Relaxed crystal structures

TlPtSe (P213), relaxed in r2SCAN:
{"group": "P2_13", "cell": {"a": 6.433}, "sites": [["Pt", "4a", 0.2765, 0.2765, 0.2765], ["Tl", "4a", 0.6132, 0.6132, 0.6132], ["Se", "4a", 0.8777, 0.8777, 0.8777]]}

PtSbSe (R3), relaxed in r2SCAN:
{"group": "R3", "cell": {"a": 9.036, "c": 11.066}, "sites": [["Pt", "3a", 0, 0, 0], ["Pt", "9b", 0.1679, 0.8333, 0.3335], ["Sb", "3a", 0, 0, 0.6155], ["Se", "3a", 0, 0, 0.3741], ["Sb", "9b", 0.2465, 0.9942, 0.8746], ["Se", "9b", 0.7521, 0.0049, 0.1277]]}

PtSbSe (P212121), relaxed in r2SCAN:
{"group": "P2_12_12_1", "cell": {"a": 5.195, "b": 6.312, "c": 8.223}, "sites": [["Pt", "4a", 0.2481, -0.0026, 0.8759], ["Sb", "4a", 0.4552, 0.377, 0.8739], ["Se", "4a", 0.0317, 0.6279, 0.876]]}

AuSnSe (P213), relaxed in r2SCAN:
{"group": "P2_13", "cell": {"a": 6.581}, "sites": [["Au", "4a", 0.2481, 0.2481, 0.2481], ["Sn", "4a", 0.6354, 0.6354, 0.6354], ["Se", "4a", 0.8712, 0.8712, 0.8712]]}

LaIrSe (P4/nmm), relaxed in r2SCAN:
{"group": "P4/nmm", "origin": 2, "cell": {"a": 3.853, "c": 9.734}, "sites": [["Ir", "2a", 0.75, 0.25, 0], ["La", "2c", 0.25, 0.25, 0.2641], ["Se", "2c", 0.25, 0.25, 0.6213]]}

PbAuSe (P213), relaxed in r2SCAN:
{"group": "P2_13", "cell": {"a": 6.696}, "sites": [["Au", "4a", 0.2624, 0.2624, 0.2624], ["Pb", "4a", 0.6258, 0.6258, 0.6258], ["Se", "4a", 0.8721, 0.8721, 0.8721]]}

PbPtSe (R3), relaxed in r2SCAN:
{"group": "R3", "cell": {"a": 9.104, "c": 11.114}, "sites": [["Pt", "3a", 0, 0, 0.012], ["Pt", "9b", 0.1489, 0.8261, 0.3326], ["Pb", "3a", 0, 0, 0.6259], ["Se", "3a", 0, 0, 0.3757], ["Pb", "9b", 0.2537, 0.0029, 0.8775], ["Se", "9b", 0.7521, 0.0011, 0.1251]]}

PbPtSe (P3121), relaxed in r2SCAN:
{"group": "P3_121", "cell": {"a": 5.848, "c": 7.173}, "sites": [["Se", "3a", 0.42, 0, "1/3"], ["Pt", "3b", 0.7942, 0, "5/6"], ["Pb", "3b", 0.3224, 0, "5/6"]]}

PbPtSe (P3121), relaxed in PBEsol:
{"group": "P3_121", "cell": {"a": 5.794, "c": 7.05}, "sites": [["Se", "3a", 0.4238, 0, "1/3"], ["Pt", "3b", 0.804, 0, "5/6"], ["Pb", "3b", 0.3279, 0, "5/6"]]}
